Relaxed structures: Fm-3m Mg2Si(110) on R-3m RbLaO2(0001)

4 cells of Mg2Si(110) on 10 of RbLaO2(0001), with [001] along [1-100]; the film is strained by +4.1% and +2.0% in the plane and −1.2% along its normal. The learned potential PET-MAD placed the film on the substrate, for up to three pairs of terminations. DFT then relaxed up to 6 Å on each side of the interface, with the rest of the substrate held and the rest of the film rigid, and the same atoms of each slab alone.

The interface (30 La, 80 Mg, 60 O, 30 Rb and 40 Si atoms), relaxed in r2SCAN+rVV10:
240
Lattice="-5.5835 -3.2237 0 9.3059 -16.1183 0 0 0 56" pbc="T T F"
Rb 5.388 -16.232 6.782
Rb 3.527 -13.009 6.782
Rb 1.665 -9.785 6.782
Rb -0.196 -6.561 6.782
Rb -2.057 -3.338 6.782
O 5.466 -14.036 8.55
O 3.605 -10.812 8.55
O 1.744 -7.588 8.55
O -0.117 -4.365 8.55
O -1.978 -1.141 8.55
O 3.775 -17.162 8.742
O 1.913 -13.938 8.742
O 0.052 -10.715 8.742
O -1.809 -7.491 8.742
O -3.67 -4.267 8.742
La 7.443 -15.041 9.676
La 5.581 -11.818 9.676
La 3.72 -8.594 9.676
La 1.859 -5.37 9.676
La -0.002 -2.147 9.676
La 5.564 -18.275 9.909
La 3.703 -15.052 9.909
La 1.842 -11.828 9.909
La -0.02 -8.604 9.909
La -1.881 -5.38 9.909
O 7.378 -12.934 10.969
O 5.517 -9.71 10.969
O 3.656 -6.487 10.969
O 1.795 -3.263 10.969
O -0.067 -0.039 10.969
O 5.623 -16.094 11.051
O 3.762 -12.87 11.051
O 1.901 -9.647 11.051
O 0.04 -6.423 11.051
O -1.821 -3.199 11.051
Rb 3.722 -17.193 13.022
Rb 1.861 -13.969 13.022
Rb 5.583 -13.969 13.022
Rb 0 -10.745 13.022
Rb 3.722 -10.745 13.022
Rb -1.861 -7.522 13.022
Rb 1.861 -7.522 13.022
Rb -3.722 -4.298 13.022
Rb 0 -4.298 13.022
Rb -1.861 -1.075 13.022
O 3.722 -15.044 15.075
O 7.445 -15.044 15.075
O 1.861 -11.82 15.075
O 5.583 -11.82 15.075
O 0 -8.596 15.075
O 3.722 -8.596 15.075
O -1.861 -5.373 15.075
O 1.861 -5.373 15.075
O -3.722 -2.149 15.075
O 0 -2.149 15.075
La 5.583 -16.118 16.267
La 3.722 -12.895 16.267
La 7.445 -12.895 16.267
La 1.861 -9.671 16.267
La 5.584 -9.671 16.267
La 0 -6.447 16.267
La 3.722 -6.447 16.267
La -1.861 -3.224 16.267
La 1.861 -3.224 16.267
La 0 0 16.267
O 3.722 -17.193 17.459
O 1.861 -13.969 17.459
O 5.583 -13.969 17.459
O 0 -10.745 17.459
O 3.722 -10.745 17.459
O -1.861 -7.522 17.459
O 1.861 -7.522 17.459
O -3.722 -4.298 17.459
O 0 -4.298 17.459
O -1.861 -1.075 17.459
Rb 3.722 -15.044 19.512
Rb 7.445 -15.044 19.512
Rb 1.861 -11.82 19.512
Rb 5.583 -11.82 19.512
Rb 0 -8.596 19.512
Rb 3.722 -8.596 19.512
Rb -1.861 -5.373 19.512
Rb 1.861 -5.373 19.512
Rb -3.722 -2.149 19.512
Rb 0 -2.149 19.512
O 5.536 -16.146 21.492
O 3.675 -12.92 21.492
O 1.815 -9.696 21.494
O -0.044 -6.475 21.494
O -1.906 -3.253 21.492
O 1.927 -16.079 21.583
O 0.066 -12.852 21.585
O -1.792 -9.632 21.588
O -3.652 -6.412 21.586
O -5.516 -3.188 21.583
La 5.594 -13.963 22.622
La 3.735 -10.738 22.622
La 1.875 -7.515 22.623
La 0.014 -4.293 22.621
La -1.849 -1.07 22.623
La 3.714 -17.199 22.867
La 1.853 -13.973 22.869
La -0.006 -10.749 22.872
La -1.867 -7.527 22.873
La -3.729 -4.304 22.869
O 7.377 -15.083 23.784
O 5.516 -11.859 23.788
O 3.654 -8.636 23.797
O 1.793 -5.413 23.797
O -0.067 -2.19 23.789
O 3.836 -14.975 23.974
O 1.978 -11.747 23.977
O 0.122 -8.526 23.981
O -1.739 -5.309 23.978
O -3.605 -2.086 23.974
Rb 5.752 -16.022 25.729
Rb 3.888 -12.778 25.733
Rb 2.038 -9.558 25.74
Rb 0.189 -6.348 25.741
Rb -1.678 -3.141 25.733
Si 5.911 -15.967 29.407
Si 3.581 -11.933 29.39
Si 1.256 -7.908 29.371
Si -1.067 -3.883 29.389
Mg 3.484 -14.682 29.547
Mg 6.016 -13.219 29.532
Mg 3.69 -9.189 29.535
Mg 1.364 -5.16 29.535
Mg -3.497 -2.591 29.547
Mg -0.963 -1.13 29.532
Mg 1.156 -10.653 29.551
Mg -1.171 -6.622 29.551
Mg 4.524 -16.767 31.623
Si 1.953 -15.563 31.57
Mg 7.295 -15.167 31.62
Mg 2.199 -12.736 31.617
Si -0.374 -11.534 31.57
Mg 4.965 -11.138 31.614
Mg -0.125 -8.705 31.611
Si -2.699 -7.506 31.57
Mg 2.636 -7.111 31.608
Mg -2.453 -4.678 31.617
Si -5.025 -3.477 31.57
Mg 0.313 -3.081 31.614
Si 5.91 -15.966 33.84
Mg 3.374 -14.743 33.826
Mg 6.118 -13.158 33.826
Si 3.583 -11.936 33.837
Mg 1.047 -10.713 33.825
Mg 3.792 -9.128 33.825
Si 1.257 -7.907 33.835
Mg -1.278 -6.686 33.825
Mg 1.467 -5.101 33.825
Si -1.069 -3.878 33.837
Mg -3.604 -2.656 33.826
Mg -0.86 -1.072 33.826
Mg 4.505 -16.778 36.027
Si 1.956 -15.563 36.026
Mg 7.314 -15.156 36.026
Mg 2.179 -12.748 36.027
Si -0.37 -11.534 36.026
Mg 4.988 -11.126 36.026
Mg -0.148 -8.718 36.027
Si -2.697 -7.504 36.026
Mg 2.661 -7.096 36.026
Mg -2.474 -4.689 36.027
Si -5.023 -3.475 36.026
Mg 0.335 -3.067 36.026
Si 5.911 -15.966 38.234
Mg 3.359 -14.753 38.234
Mg 6.134 -13.151 38.235
Si 3.585 -11.937 38.234
Mg 1.033 -10.723 38.234
Mg 3.807 -9.121 38.235
Si 1.258 -7.907 38.234
Mg -1.294 -6.693 38.234
Mg 1.481 -5.092 38.235
Si -1.068 -3.877 38.234
Mg -3.62 -2.664 38.234
Mg -0.846 -1.062 38.235
Mg 4.505 -16.778 40.443
Si 1.956 -15.563 40.442
Mg 7.314 -15.156 40.441
Mg 2.179 -12.748 40.443
Si -0.37 -11.534 40.442
Mg 4.988 -11.126 40.441
Mg -0.148 -8.718 40.443
Si -2.697 -7.504 40.442
Mg 2.661 -7.096 40.441
Mg -2.474 -4.689 40.443
Si -5.023 -3.475 40.442
Mg 0.335 -3.067 40.441
Si 5.911 -15.966 42.65
Mg 3.359 -14.753 42.649
Si 3.585 -11.937 42.65
Mg 1.033 -10.723 42.649
Si 1.258 -7.907 42.65
Mg -1.294 -6.693 42.649
Si -1.068 -3.877 42.65
Mg -3.62 -2.664 42.649
Mg 6.134 -13.151 42.651
Mg 3.807 -9.121 42.651
Mg 1.481 -5.092 42.651
Mg -0.846 -1.062 42.651
Mg 4.505 -16.778 44.858
Si 1.956 -15.563 44.857
Mg 7.314 -15.156 44.857
Mg 2.179 -12.748 44.858
Si -0.37 -11.534 44.857
Mg 4.988 -11.126 44.857
Mg -0.148 -8.718 44.858
Si -2.697 -7.504 44.857
Mg 2.661 -7.096 44.857
Mg -2.474 -4.689 44.858
Si -5.023 -3.475 44.857
Mg 0.335 -3.067 44.857
Si 5.912 -15.967 47.107
Mg 3.341 -14.766 47.078
Mg 6.154 -13.142 47.078
Si 3.585 -11.937 47.107
Mg 1.014 -10.736 47.078
Mg 3.828 -9.112 47.078
Si 1.259 -7.907 47.107
Mg -1.312 -6.707 47.078
Mg 1.501 -5.082 47.078
Si -1.068 -3.878 47.107
Mg -3.639 -2.677 47.078
Mg -0.825 -1.053 47.078
Mg 4.374 -16.858 49.146
Mg 7.445 -15.085 49.147
Mg 2.047 -12.829 49.146
Mg 5.119 -11.056 49.147
Mg -0.279 -8.799 49.146
Mg 2.792 -7.026 49.147
Mg -2.606 -4.769 49.146
Mg 0.466 -2.997 49.147
Si 1.955 -15.569 49.271
Si -0.371 -11.539 49.271
Si -2.698 -7.51 49.271
Si -5.024 -3.48 49.271

The strained slab of Fm-3m Mg2Si(110) alone (80 Mg and 40 Si atoms), relaxed in r2SCAN+rVV10:
120
Lattice="-5.5835 -3.2237 0 9.3059 -16.1183 0 0 0 33.6" pbc="T T F"
Si 5.908 -15.969 6.881
Si 3.581 -11.939 6.88
Si 1.254 -7.91 6.879
Si -1.072 -3.879 6.881
Mg 3.488 -14.679 7.01
Mg 5.999 -13.229 7.012
Mg 1.162 -10.65 7.011
Mg 3.672 -9.199 7.012
Mg -1.165 -6.619 7.011
Mg 1.346 -5.17 7.012
Mg -3.492 -2.59 7.011
Mg -0.981 -1.141 7.012
Si 1.952 -15.562 9.045
Si -0.374 -11.533 9.045
Si -2.701 -7.503 9.045
Si -5.027 -3.474 9.045
Mg 4.525 -16.765 9.078
Mg 7.29 -15.168 9.078
Mg 2.198 -12.736 9.078
Mg 4.963 -11.138 9.078
Mg -0.129 -8.706 9.078
Mg 2.637 -7.109 9.078
Mg -2.455 -4.676 9.078
Mg 0.311 -3.079 9.078
Si 5.907 -15.965 11.313
Mg 3.369 -14.744 11.284
Mg 6.117 -13.157 11.282
Si 3.58 -11.935 11.313
Mg 1.043 -10.714 11.284
Mg 3.791 -9.127 11.282
Si 1.253 -7.905 11.314
Mg -1.284 -6.684 11.284
Mg 1.464 -5.098 11.282
Si -1.073 -3.876 11.313
Mg -3.611 -2.655 11.284
Mg -0.862 -1.068 11.282
Mg 4.499 -16.774 13.476
Si 1.95 -15.56 13.475
Mg 7.308 -15.152 13.475
Mg 2.173 -12.745 13.476
Si -0.377 -11.53 13.475
Mg 4.982 -11.123 13.475
Mg -0.154 -8.715 13.476
Si -2.703 -7.501 13.475
Mg 2.655 -7.093 13.475
Mg -2.48 -4.686 13.476
Si -5.029 -3.471 13.475
Mg 0.329 -3.064 13.475
Si 5.905 -15.963 15.683
Mg 3.353 -14.749 15.683
Mg 6.128 -13.148 15.684
Si 3.579 -11.934 15.683
Mg 1.027 -10.72 15.683
Mg 3.801 -9.118 15.684
Si 1.252 -7.904 15.683
Mg -1.3 -6.69 15.683
Mg 1.475 -5.089 15.684
Si -1.074 -3.874 15.683
Mg -3.626 -2.661 15.683
Mg -0.852 -1.059 15.684
Mg 4.499 -16.774 17.892
Si 1.95 -15.56 17.891
Mg 7.308 -15.152 17.891
Mg 2.173 -12.745 17.892
Si -0.377 -11.53 17.891
Mg 4.982 -11.123 17.891
Mg -0.154 -8.715 17.892
Si -2.703 -7.501 17.891
Mg 2.655 -7.093 17.891
Mg -2.48 -4.686 17.892
Si -5.029 -3.471 17.891
Mg 0.329 -3.064 17.891
Si 5.905 -15.963 20.099
Mg 3.353 -14.749 20.099
Mg 6.128 -13.148 20.1
Si 3.579 -11.934 20.099
Mg 1.027 -10.72 20.099
Mg 3.801 -9.118 20.1
Si 1.252 -7.904 20.099
Mg -1.3 -6.69 20.099
Mg 1.475 -5.089 20.1
Si -1.074 -3.874 20.099
Mg -3.626 -2.661 20.099
Mg -0.852 -1.059 20.1
Mg 4.499 -16.774 22.308
Si 1.95 -15.56 22.307
Mg 7.308 -15.152 22.306
Mg 2.173 -12.745 22.308
Si -0.377 -11.53 22.307
Mg 4.982 -11.123 22.306
Mg -0.154 -8.715 22.308
Si -2.703 -7.501 22.307
Mg 2.655 -7.093 22.306
Mg -2.48 -4.686 22.308
Si -5.029 -3.471 22.307
Mg 0.329 -3.064 22.306
Mg 3.334 -14.763 24.528
Mg 6.148 -13.138 24.527
Mg 1.008 -10.733 24.528
Mg 3.822 -9.109 24.527
Mg -1.318 -6.704 24.528
Mg 1.495 -5.079 24.527
Mg -3.645 -2.674 24.528
Mg -0.831 -1.05 24.527
Si 5.906 -15.963 24.556
Si 3.579 -11.934 24.556
Si 1.253 -7.904 24.556
Si -1.074 -3.875 24.556
Mg 4.368 -16.855 26.595
Mg 7.439 -15.082 26.596
Mg 2.041 -12.825 26.595
Mg 5.112 -11.053 26.596
Mg -0.285 -8.796 26.595
Mg 2.786 -7.023 26.596
Mg -2.612 -4.766 26.595
Mg 0.46 -2.994 26.596
Si 1.949 -15.566 26.721
Si -0.377 -11.536 26.721
Si -2.704 -7.506 26.721
Si -5.03 -3.477 26.721
